Relaxed structures from a DFT study of these cases:
- an O vacancy with 2 N in place of 2 O beside it near the interface of amorphous Al2O3 on amorphous InGaZnO4
- an O vacancy near the interface of amorphous Al2O3 on amorphous InGaZnO4

They can include metastable forms and reference structures, such as a clean host or a free molecule. Learned potentials proposed many of the starting structures, and made any amorphous part.

A periodic cell (Al52Ga20In20N2O155Zn20, charge +3, net moment 1 μB), relaxed in r2SCAN:
269
Lattice="11 0 0 0 11 0 0 0 25.6374" pbc="T T T"
Ga 8.422 3.657 0.246
O 0.169 9.949 0.213
O 7.332 9.074 0.44
In 2.534 3.913 0.457
Zn 3.482 0.546 0.703
Zn 6.534 10.758 0.819
O 9.004 5.265 1.039
N 3.914 5.545 0.993
In 10.945 6.112 1.113
O 1.274 7.782 1.128
In 9.338 8.997 1.075
O 5.794 3.071 1.219
Ga 5.7 4.95 1.158
In 3.356 7.609 1.152
O 9.156 2.611 1.601
O 3.28 9.807 1.649
O 0.406 0.925 1.737
O 3.054 2.212 1.66
Zn 0.046 2.874 1.68
Zn 1.375 9.832 1.825
O 0.982 4.484 2.146
O 8.721 10.517 2.44
O 5.67 0.188 2.465
O 9.641 7.464 2.553
Ga 5.796 2.01 2.655
N 6.381 5.598 2.838
Zn 8.441 5.82 2.881
O 4.418 7.672 3.016
Ga 10.278 0.291 3.058
Ga 2.828 2.03 3.473
Zn 8.863 2.876 3.495
O 0.334 9.725 3.486
In 4.228 9.872 3.573
O 1.144 6.736 3.66
O 7.222 1.982 3.774
O 4.6 2.666 3.92
Ga 1.353 4.888 3.953
Ga 10.773 7.942 3.958
Zn 5.057 4.706 4.054
O 2.848 0.362 4.178
O 9.296 4.586 4.204
In 7.384 10.874 4.213
O 1.585 3.017 4.346
Zn 2.974 7.08 4.287
In 6.086 7.353 4.429
O 10.084 1.46 4.463
O 3.236 5.151 4.527
O 5.981 9.393 4.582
Zn 1.541 10.151 5.021
O 2.957 8.815 5.085
O 7.939 6.913 5.158
O 8.791 10.062 5.525
Ga 5.643 2.412 5.581
O 6.206 4.184 5.554
Zn 0.128 2.985 5.682
O 10.688 8.118 5.757
O 0.859 4.952 5.86
O 6.55 0.901 5.954
In 8.352 4.981 6.005
O 4.966 6.788 6.131
In 2.772 4.1 6.414
In 9.771 0.6 6.477
O 4.064 2.349 6.606
In 8.73 8.252 6.678
O 0.837 10.785 6.724
Zn 0.323 6.558 6.764
In 3.852 8.316 6.948
O 9.668 2.711 6.982
Zn 2.661 0.951 7.107
O 1.448 2.605 7.226
O 4.108 10.409 7.3
Zn 5.653 5.407 7.403
O 9.474 6.283 7.447
O 1.755 7.726 7.607
In 6.328 10.817 7.674
O 7.421 4.473 7.809
O 7.045 8.822 7.825
Ga 0.811 9.331 7.898
O 8.412 0.454 8.109
O 3.985 4.53 8.057
In 8.036 2.571 8.493
O 6.029 1.905 8.638
Ga 4.358 2.723 8.578
O 10.1 9.055 8.594
In 0.196 3.091 8.847
O 3.28 1.187 9.107
Zn 8.524 5.536 9.057
O 4.18 8.344 9.056
Ga 3.846 10.245 9.21
O 5.932 6.134 9.276
O 1.929 9.791 9.358
O 10.919 1.122 9.484
Zn 2.269 7.664 9.586
O 9.374 3.796 9.69
In 6.296 8.172 9.673
O 5.663 10.408 9.796
In 9.331 10.924 9.938
Zn 1.608 0.555 10.111
O 1.595 3.926 10.136
Ga 9.994 7.918 10.131
O 8.328 7.09 10.24
Ga 4.704 5.29 10.329
O 4.489 3.433 10.403
O 0.514 6.969 10.367
Zn 6.054 1.255 10.545
O 8.008 1.46 10.562
O 3.21 6.419 10.752
Ga 2.858 3.025 11.247
O 9.777 9.404 11.282
In 1.351 5.471 11.61
O 2.203 1.388 11.702
In 9.007 2.841 11.714
O 3.387 9.341 11.826
O 5.444 5.925 12.009
Zn 7.532 6.312 11.975
Ga 4.253 7.518 11.966
O 5.911 8.493 11.952
O 5.182 1.226 12.235
O 10.866 3.413 12.376
O 8.152 4.587 12.437
Zn 4.982 10.331 12.405
O 2.815 4.249 12.6
O 10.175 1.16 12.748
Ga 1.015 1.221 13.068
Ga 9.8 8.928 13.071
O 8.306 7.766 13.211
Ga 2.282 9.064 13.306
Zn 4.38 4.909 13.435
O 0.539 8.212 13.357
O 0.413 5.531 13.508
O 3.254 7.301 13.472
Ga 5.918 2.03 13.673
O 7.785 2.169 13.676
Ga 6.698 8.448 13.771
O 1.513 10.683 13.905
O 5.887 3.834 14.024
Al 7.749 4.063 14.075
O 6.239 10.195 14.065
Al 0.058 3.924 14.159
O 1.03 2.457 14.365
O 9.524 9.971 14.548
Al 0.6 6.896 14.566
In 9.305 1.108 14.802
O 9.408 3.703 14.885
O 7.493 5.57 15.063
O 3.124 9.196 15.084
O 5.761 7.603 15.226
Al 3.632 7.477 15.305
O 5.333 1.458 15.371
O 4.147 5.689 15.351
O 1.952 6.713 15.634
O 10.199 7.215 15.565
Al 1.962 10.401 15.645
Al 6.181 10.931 15.668
O 3.088 3.389 15.841
Al 5.847 5.696 15.835
O 0.668 4.259 16.004
Al 9.855 8.97 15.998
Al 1.443 2.497 16.102
Al 2.467 5.033 16.07
Al 8.649 6.492 16.083
O 7.827 0.326 16.213
O 2.266 0.963 16.306
Al 4.619 2.765 16.412
O 8.217 8.266 16.36
O 0.482 9.635 16.367
O 10.556 1.859 16.508
Al 9.812 3.548 16.705
O 5.759 4.108 16.791
O 5.544 9.751 16.81
Al 6.542 8.228 16.927
O 8.96 5.139 17.223
O 8.086 2.811 17.275
O 3.944 7.639 17.284
O 6.691 6.396 17.374
Al 7.289 4.329 17.643
O 2.742 10.134 17.709
Al 7.909 1.148 17.778
O 2.498 5.21 17.838
Al 4.2 9.28 17.848
O 4.301 1.927 17.92
Al 2.649 1.026 18.131
O 1.566 2.568 18.053
Al 0.992 9.551 18.079
Al 2.754 6.852 18.363
O 10.359 3.512 18.51
Al 10.906 1.771 18.625
O 1.39 7.919 18.586
O 10.217 9.074 18.579
O 6.487 0.559 18.665
Al 1.208 4.276 18.698
O 6.744 8.498 18.721
O 0.888 0.179 18.835
O 9.337 0.809 18.751
O 0.179 5.712 19.054
Al 9.482 5.029 19.231
Al 7.23 6.792 19.156
O 8.968 6.818 19.317
Al 10.711 7.432 19.306
O 7.461 4.74 19.36
Al 5.101 1.531 19.461
Al 9.506 10.295 19.635
O 4.568 9.346 19.657
Al 6.394 9.984 19.765
O 3.35 0.886 19.887
O 3.52 6.71 19.954
O 0.487 1.904 20.436
O 2.031 4.18 20.353
O 6.001 6.415 20.408
O 5.91 2.854 20.483
O 8.006 10.18 20.47
Al 0.985 0.177 20.713
Al 6.189 4.66 20.816
Al 4.875 7.779 20.752
O 5.598 0.366 20.903
O 2.102 9.721 20.896
Al 3.763 10.491 20.938
O 9.726 4.691 20.964
O 0.062 7.499 21.045
Al 2.997 5.478 21.104
O 10.446 10.368 21.081
Al 1.359 2.966 21.467
O 6.225 8.8 21.508
Al 6.633 1.693 21.726
O 4.437 4.674 21.849
Al 0.067 5.746 21.764
Al 1.636 8.141 21.79
O 1.813 6.279 22.122
O 3.674 8.096 22.085
Al 7.641 9.657 22.096
O 8.232 2.402 22.184
Al 8.861 4.198 22.42
O 7.136 4.853 22.4
O 0.997 0.454 22.53
O 2.721 2.411 22.524
O 0.512 3.977 22.592
O 3.847 10.897 22.752
Al 4.171 3.29 22.933
Al 10.602 10.26 22.865
O 7.169 0.19 23.004
O 9.059 9.1 23.003
O 5.531 2.12 23.127
O 9.872 5.903 23.099
Al 2.453 0.811 23.317
O 0.724 8.838 23.283
Al 5.409 0.12 23.617
Al 9.409 7.465 23.68
Al 4.143 8.19 23.736
Al 8.585 1.611 23.767
Al 6.616 5.751 23.834
O 9.974 0.551 24.14
O 9.35 3.541 24.145
O 7.722 7.115 24.088
O 5.436 9.387 24.161
Al 0.116 3.958 24.274
O 5.305 6.912 24.346
O 4.154 3.458 24.694
Al 6.569 8.215 24.778
O 2.81 8.262 24.827
O 2.11 0.518 24.98
Al 0.976 8.473 25.036
O 7.503 2.068 25.096
Al 5.746 2.553 25.089
O 6.697 4.623 25.196
O 1.028 5.168 25.165
O 10.239 7.67 25.231
O 5.218 0.771 25.31
O 0.606 2.608 25.337
Al 0.376 0.774 25.472

A periodic cell (Al52Ga20In20N2O155Zn20, charge +2, net moment 2 μB), relaxed in r2SCAN:
269
Lattice="11 0 0 0 11 0 0 0 25.6374" pbc="T T T"
Ga 8.403 3.661 0.217
O 0.166 9.944 0.207
O 7.348 9.101 0.419
In 2.523 3.893 0.467
Zn 3.524 0.512 0.723
Zn 6.465 10.733 0.775
O 8.992 5.269 1.004
N 3.902 5.528 1.006
In 10.937 6.094 1.097
O 1.259 7.759 1.112
In 9.341 8.996 1.113
O 5.817 3.071 1.216
Ga 5.695 4.946 1.173
In 3.343 7.588 1.164
O 3.053 2.2 1.644
O 9.112 2.609 1.575
O 3.267 9.742 1.641
O 0.411 0.914 1.729
Zn 0.004 2.851 1.679
Zn 1.377 9.809 1.813
O 0.945 4.456 2.149
O 5.434 0.236 2.267
Ga 5.793 1.973 2.637
O 9.674 7.428 2.555
O 8.785 10.449 2.567
N 6.384 5.598 2.848
Zn 8.438 5.793 2.848
O 4.466 7.661 3.022
Ga 10.349 0.274 3.1
Ga 2.87 1.987 3.456
Zn 8.825 2.819 3.482
O 0.39 9.689 3.502
In 4.298 9.859 3.546
O 1.214 6.704 3.655
O 7.188 1.874 3.789
O 4.625 2.641 3.921
Ga 1.353 4.84 3.953
Ga 10.829 7.891 3.951
Zn 5.082 4.693 4.089
O 2.884 0.314 4.159
O 9.216 4.552 4.17
O 1.624 2.96 4.333
Zn 3.037 7.047 4.327
O 10.034 1.47 4.427
In 6.157 7.395 4.414
O 6.148 9.454 4.428
O 3.243 5.111 4.529
In 7.641 10.9 4.466
Zn 1.609 10.077 5.022
O 3.077 8.788 5.121
O 7.99 6.946 5.179
Ga 5.697 2.341 5.575
Zn 0.089 2.728 5.622
O 6.237 4.125 5.555
O 10.762 8.04 5.747
O 0.805 4.825 5.824
O 8.962 10.128 5.859
In 8.334 4.987 5.984
O 6.665 0.903 6.102
O 5.05 6.751 6.101
In 2.739 3.955 6.336
O 4.092 2.241 6.565
Zn 0.363 6.452 6.728
In 8.809 8.208 6.758
O 0.999 10.647 6.776
In 3.96 8.248 6.997
In 9.955 0.409 7.15
Zn 2.746 0.821 7.093
O 9.701 2.537 7.101
O 1.448 2.452 7.152
Zn 5.649 5.334 7.408
O 9.512 6.209 7.422
O 4.208 10.327 7.385
O 1.868 7.553 7.599
O 7.449 4.453 7.808
O 7.023 8.76 7.829
In 6.383 10.796 7.827
Ga 0.923 9.14 7.875
O 3.958 4.456 7.959
O 8.359 0.366 8.537
Ga 4.329 2.683 8.529
O 10.191 8.903 8.478
O 6.008 1.897 8.65
In 8.021 2.563 8.556
In 0.226 3.064 8.769
Zn 8.57 5.527 9.044
O 3.28 1.134 9.091
O 4.225 8.265 9.117
O 10.86 0.992 9.277
O 5.913 6.051 9.291
Ga 3.865 10.157 9.303
O 1.96 9.684 9.368
Zn 2.27 7.52 9.604
O 9.452 3.83 9.658
In 6.329 8.095 9.684
Zn 1.574 0.496 9.973
O 1.643 3.905 10.004
O 5.64 10.414 9.952
Ga 9.998 7.953 10.105
O 8.329 7.085 10.225
O 4.487 3.383 10.374
Ga 4.698 5.245 10.386
O 0.479 6.936 10.395
In 9.308 0.23 10.514
Zn 5.957 1.424 10.581
O 7.888 1.787 10.704
O 3.189 6.342 10.804
Ga 2.823 2.994 11.177
O 9.744 9.37 11.308
O 2.07 1.383 11.574
In 1.196 5.337 11.625
In 9.139 3.082 11.72
O 3.433 9.33 11.778
O 5.418 5.889 12.048
Zn 7.506 6.382 11.996
Ga 4.235 7.479 11.98
O 5.942 8.417 11.986
O 5.152 1.226 12.288
O 10.973 3.657 12.304
Zn 5.085 10.307 12.274
O 10.056 1.016 12.456
O 8.11 4.674 12.489
O 2.795 4.168 12.57
Ga 0.859 1.258 12.92
Ga 9.814 8.941 13.121
O 8.323 7.776 13.277
Ga 2.306 9.12 13.257
Zn 4.33 4.841 13.44
O 0.556 8.286 13.405
O 3.243 7.366 13.499
Ga 5.948 2.018 13.696
O 0.565 5.623 13.652
O 7.814 2.207 13.77
Ga 6.702 8.455 13.811
O 1.507 10.759 13.794
O 5.869 3.822 14.043
Al 0.046 4.003 14.103
Al 7.723 4.094 14.107
O 6.279 10.212 14.059
O 0.752 2.361 14.352
Al 0.649 7.008 14.646
O 9.527 9.998 14.599
In 9.319 1.11 14.791
O 9.408 3.836 14.879
O 7.444 5.602 15.091
O 3.102 9.268 15.073
O 5.72 7.627 15.244
O 4.11 5.709 15.328
Al 3.627 7.536 15.31
O 5.332 1.459 15.388
Al 1.907 10.475 15.525
O 10.217 7.282 15.626
O 1.971 6.795 15.748
Al 6.194 10.94 15.667
O 3.047 3.39 15.767
Al 5.798 5.726 15.847
O 0.673 4.256 16.006
Al 8.66 6.521 16.041
Al 1.38 2.506 16.061
Al 2.447 5.055 16.051
Al 9.831 9.02 16.101
O 7.832 0.341 16.229
O 2.223 0.985 16.281
O 8.173 8.269 16.349
O 0.498 9.692 16.332
Al 4.588 2.785 16.377
O 10.501 1.889 16.534
Al 9.787 3.596 16.689
O 5.713 4.133 16.791
O 5.543 9.775 16.811
Al 6.506 8.231 16.938
O 8.938 5.192 17.223
O 8.053 2.868 17.262
O 3.955 7.689 17.289
O 6.625 6.404 17.407
Al 7.251 4.39 17.631
Al 7.888 1.202 17.768
O 2.513 5.216 17.828
Al 4.197 9.329 17.85
O 2.757 10.203 17.764
O 4.269 1.968 17.9
O 1.541 2.586 18.037
Al 1.021 9.603 18.033
Al 2.634 1.065 18.11
Al 2.733 6.881 18.32
O 10.339 3.55 18.499
O 10.174 9.109 18.461
Al 10.877 1.806 18.609
O 1.376 7.969 18.556
O 6.465 0.602 18.651
Al 1.191 4.303 18.663
O 6.728 8.523 18.724
O 0.84 0.199 18.826
O 9.303 0.857 18.759
O 0.166 5.753 18.984
Al 9.47 5.072 19.206
Al 7.214 6.82 19.161
O 8.957 6.863 19.317
Al 10.703 7.466 19.256
Al 5.081 1.574 19.44
O 7.45 4.783 19.358
Al 9.505 10.32 19.59
O 4.565 9.386 19.66
Al 6.386 10.023 19.751
O 3.334 0.94 19.884
O 3.493 6.751 19.93
O 1.999 4.215 20.333
O 0.469 1.925 20.429
O 5.982 6.448 20.416
O 8.007 10.191 20.439
O 5.9 2.894 20.452
Al 0.971 0.198 20.697
Al 4.859 7.816 20.742
Al 6.175 4.693 20.809
O 5.594 0.405 20.89
O 9.729 4.726 20.938
O 2.099 9.749 20.88
Al 3.749 10.536 20.916
O 0.074 7.526 20.995
O 10.441 10.363 21.049
Al 2.98 5.508 21.076
Al 1.344 2.994 21.45
O 6.214 8.835 21.507
Al 6.626 1.738 21.696
Al 0.058 5.78 21.745
O 4.414 4.695 21.828
Al 1.637 8.163 21.768
O 1.801 6.3 22.108
O 3.662 8.109 22.082
Al 7.642 9.68 22.069
O 8.233 2.428 22.156
Al 8.866 4.227 22.401
O 7.129 4.875 22.39
O 0.988 0.459 22.519
O 2.698 2.434 22.52
O 0.493 3.996 22.58
O 3.836 10.921 22.725
Al 10.595 10.265 22.843
Al 4.152 3.314 22.921
O 7.174 0.216 22.978
O 9.051 9.114 22.981
O 5.523 2.158 23.087
O 9.857 5.942 23.066
Al 2.442 0.826 23.315
O 0.711 8.84 23.267
Al 5.405 0.142 23.571
Al 8.572 1.608 23.733
Al 9.397 7.488 23.677
Al 4.131 8.204 23.734
Al 6.608 5.767 23.831
O 9.965 0.553 24.12
O 9.347 3.568 24.124
O 7.713 7.13 24.082
O 5.427 9.409 24.151
Al 0.116 3.942 24.265
O 5.3 6.934 24.34
O 4.144 3.476 24.683
O 2.796 8.25 24.821
Al 6.566 8.237 24.764
O 2.123 0.516 24.981
Al 0.966 8.466 25.025
O 7.492 2.092 25.051
Al 5.737 2.571 25.072
O 5.204 0.798 25.241
O 6.676 4.639 25.189
O 1.026 5.151 25.158
O 10.223 7.68 25.228
O 0.591 2.593 25.329
Al 0.383 0.763 25.468

A periodic cell (Al52Ga20In20N2O155Zn20, charge +2, net moment 2 μB), relaxed in r2SCAN:
269
Lattice="11 0 0 0 11 0 0 0 25.6374" pbc="T T T"
Ga 8.482 3.644 0.117
In 2.307 3.534 0.177
O 0.355 9.992 0.161
O 7.504 9.311 0.31
N 5.481 6.869 0.498
Zn 3.582 0.579 0.68
Zn 6.952 0.143 0.756
Ga 6.047 5.122 1.04
O 9.088 5.266 0.971
In 3.596 7.776 1.025
O 5.72 3.228 1.143
O 1.465 7.785 1.119
In 9.423 9.094 1.061
In 0.062 6.162 1.191
O 3.083 2.243 1.634
O 9.002 2.647 1.593
Zn 10.883 2.961 1.645
O 3.349 9.867 1.581
O 0.358 1.032 1.66
Zn 1.444 9.786 1.812
O 0.958 4.454 2.163
O 5.756 0.301 2.326
O 8.756 10.634 2.384
O 9.651 7.518 2.529
Ga 5.783 2.124 2.574
Zn 8.507 5.821 2.843
N 6.45 5.565 2.876
Ga 10.333 0.355 3.028
O 4.372 7.664 3.017
Ga 2.828 2.068 3.44
O 0.352 9.762 3.438
Zn 8.828 2.917 3.515
In 4.28 9.917 3.507
O 1.075 6.738 3.62
O 7.162 2.073 3.779
O 4.586 2.702 3.881
Zn 5.04 4.734 4.03
Ga 1.331 4.889 3.952
Ga 10.744 7.987 3.963
O 2.846 0.363 4.055
O 9.338 4.616 4.197
Zn 2.91 7.123 4.225
In 7.403 10.942 4.159
O 10.078 1.502 4.43
O 1.617 3.026 4.376
In 6.096 7.358 4.393
O 6.041 9.409 4.426
O 3.218 5.194 4.486
O 2.981 8.849 5.046
Zn 1.577 10.187 4.999
O 7.956 6.958 5.147
Ga 5.665 2.424 5.526
O 6.208 4.209 5.522
O 8.801 10.091 5.475
Zn 0.11 3.001 5.673
O 10.703 8.157 5.753
O 6.532 0.884 5.913
O 0.859 4.968 5.851
In 8.346 5.021 5.984
O 4.997 6.825 6.113
In 2.772 4.079 6.367
In 9.773 0.607 6.473
O 4.079 2.338 6.561
In 8.733 8.29 6.677
O 0.841 10.79 6.693
Zn 0.327 6.576 6.757
O 9.633 2.707 6.928
In 3.848 8.327 6.93
Zn 2.665 0.966 7.125
O 1.437 2.589 7.185
O 4.1 10.424 7.285
Zn 5.652 5.441 7.405
O 9.48 6.31 7.42
O 1.762 7.74 7.589
In 6.334 10.847 7.673
O 7.42 4.506 7.788
O 7.035 8.843 7.808
Ga 0.813 9.345 7.885
O 3.992 4.534 7.982
O 8.424 0.457 8.114
In 8.055 2.597 8.478
Ga 4.379 2.751 8.539
O 6.049 1.919 8.594
O 10.102 9.055 8.563
In 0.245 3.093 8.849
Zn 8.553 5.546 9.037
O 4.179 8.366 9.037
O 3.293 1.21 9.109
Ga 3.85 10.261 9.203
O 5.906 6.148 9.278
O 1.929 9.803 9.342
O 10.935 1.118 9.461
O 9.414 3.815 9.616
Zn 2.262 7.65 9.582
In 6.288 8.184 9.667
O 5.667 10.443 9.787
O 1.736 3.929 9.989
In 9.328 10.966 9.976
Zn 1.611 0.541 10.14
Ga 9.992 7.923 10.107
O 8.322 7.097 10.212
O 0.501 6.956 10.347
O 4.554 3.442 10.357
Ga 4.704 5.309 10.373
Zn 6.07 1.317 10.53
O 8.026 1.532 10.553
O 3.206 6.442 10.759
Ga 2.902 3.014 11.181
O 9.774 9.401 11.261
In 1.264 5.375 11.576
O 2.161 1.429 11.706
In 9.141 2.86 11.705
O 3.376 9.394 11.816
O 5.892 8.521 11.928
O 5.444 5.962 12.027
Zn 7.532 6.302 11.957
Ga 4.224 7.545 11.972
O 10.928 3.737 12.129
O 5.205 1.259 12.223
O 8.115 4.556 12.388
Zn 4.993 10.363 12.38
O 2.869 4.257 12.503
O 10.121 1.135 12.75
Ga 0.942 1.311 13.068
Ga 9.799 8.944 13.06
O 8.299 7.768 13.179
Ga 2.275 9.146 13.305
Zn 4.356 4.922 13.438
O 0.546 8.272 13.382
O 3.252 7.376 13.496
Ga 5.928 2.063 13.674
O 0.655 5.586 13.658
Ga 6.693 8.457 13.747
O 7.79 2.215 13.76
Al 10.985 4.005 13.88
O 1.486 10.771 13.905
O 5.872 3.863 14.013
O 6.245 10.211 14.04
Al 7.749 4.09 14.053
O 0.98 2.628 14.328
O 9.477 9.942 14.547
Al 0.666 6.987 14.628
In 9.294 1.069 14.771
O 9.469 3.889 14.824
O 7.461 5.598 15.037
O 3.093 9.258 15.089
O 5.742 7.635 15.205
O 4.13 5.719 15.335
Al 3.649 7.536 15.308
O 5.316 1.467 15.355
O 10.21 7.237 15.566
Al 1.912 10.448 15.641
Al 6.18 10.946 15.645
O 1.978 6.793 15.748
O 3.053 3.414 15.829
Al 5.827 5.702 15.828
Al 8.663 6.482 16.033
Al 9.818 8.975 16.003
Al 1.374 2.539 16.093
Al 2.475 5.071 16.093
O 7.823 0.296 16.212
O 2.211 1.008 16.294
O 10.511 1.886 16.406
Al 4.584 2.771 16.392
O 0.685 4.274 16.399
O 8.197 8.239 16.351
O 0.437 9.671 16.376
Al 9.834 3.587 16.671
O 5.736 4.108 16.776
O 5.538 9.78 16.789
Al 6.514 8.235 16.912
O 8.069 2.8 17.198
O 8.924 5.148 17.198
O 3.974 7.704 17.262
O 6.635 6.406 17.37
Al 7.286 4.31 17.603
O 2.704 10.167 17.7
Al 7.909 1.151 17.757
Al 4.187 9.345 17.824
O 4.268 1.91 17.892
O 2.593 5.238 17.857
Al 2.607 1.039 18.131
O 1.512 2.529 18.103
Al 0.956 9.57 18.088
Al 2.755 6.905 18.296
O 10.259 3.478 18.55
Al 1.139 4.32 18.475
O 1.368 7.933 18.563
O 10.185 9.073 18.598
O 6.491 0.549 18.663
Al 10.883 1.792 18.727
O 6.766 8.521 18.703
O 9.316 0.812 18.769
O 0.844 0.18 18.878
O 0.109 5.716 18.953
Al 7.218 6.806 19.115
O 7.463 4.698 19.327
Al 9.449 5.017 19.263
Al 10.689 7.42 19.286
Al 5.077 1.498 19.42
O 8.939 6.806 19.365
O 4.577 9.367 19.619
Al 9.49 10.298 19.662
Al 6.404 9.984 19.766
O 3.352 0.86 19.884
O 3.515 6.767 19.89
O 1.933 4.229 20.244
O 5.986 6.405 20.339
O 5.9 2.821 20.399
O 0.445 1.894 20.521
O 8 10.162 20.525
Al 6.136 4.641 20.712
Al 4.867 7.774 20.685
Al 0.972 0.176 20.754
O 5.581 0.345 20.909
Al 2.975 5.474 20.949
O 2.075 9.736 20.869
O 9.711 4.706 21.05
O 0.09 7.461 21.017
Al 3.759 10.442 20.95
O 10.434 10.364 21.113
Al 1.379 3.029 21.412
O 6.205 8.762 21.483
O 4.403 4.629 21.637
Al 6.486 1.7 21.704
Al 1.67 8.14 21.75
Al 0.13 5.756 21.791
O 3.667 8.226 21.982
O 1.906 6.301 22.071
Al 7.63 9.527 22.117
O 8.183 2.145 22.17
O 7.169 4.747 22.24
Al 8.749 3.877 22.271
O 2.756 2.426 22.436
O 1.029 0.393 22.596
O 0.615 4.039 22.585
O 3.885 10.89 22.792
Al 4.154 3.394 22.878
Al 10.628 10.181 22.873
O 9.079 9.002 23
O 7.081 0.002 23.126
O 5.603 2.376 23.107
Al 2.503 0.869 23.29
O 10.23 5.991 23.33
O 0.757 8.797 23.265
Al 4.172 7.89 23.598
Al 8.397 1.237 23.732
Al 6.677 5.658 23.668
O 5.144 6.449 23.731
Al 9.412 7.436 23.812
Al 5.369 10.768 23.762
O 9.264 3.673 24.011
O 9.926 0.44 24.143
Al 10.961 4.333 24.163
O 7.696 7.037 24.188
O 5.392 9.067 24.267
O 4.072 3.53 24.662
O 2.847 8.122 24.703
O 2.154 0.871 24.99
Al 5.739 2.611 24.989
O 6.789 4.452 25.016
Al 1.068 8.434 24.999
O 7.512 1.868 25.147
Al 6.573 8.068 25.138
O 5.206 0.79 25.217
O 1.127 5.199 25.214
O 0.36 2.736 25.259
O 10.304 7.725 25.323
Al 0.364 0.847 25.413
